Relaxed crystal structures

In2Zr3Te6 (C2/m), relaxed in r2SCAN:
{"group": "C2/m", "cell": {"a": 6.985, "b": 12.123, "c": 8.562, "beta": 105.93}, "sites": [["In", "4g", 0, 0.1658, 0], ["Zr", "2c", 0, 0, 0.5], ["Zr", "4h", 0, 0.3311, 0.5], ["Te", "4i", 0.2624, 0, 0.2839], ["Te", "8j", 0.2402, 0.1658, 0.7172]]}

In2Zr3Te6 (C2/m), no spin, relaxed in r2SCAN:
{"group": "C2/m", "cell": {"a": 6.991, "b": 12.119, "c": 8.555, "beta": 105.87}, "sites": [["In", "4g", 0, 0.1659, 0], ["Zr", "2c", 0, 0, 0.5], ["Zr", "4h", 0, 0.3312, 0.5], ["Te", "4i", 0.2625, 0, 0.2838], ["Te", "8j", 0.2401, 0.1659, 0.7172]]}
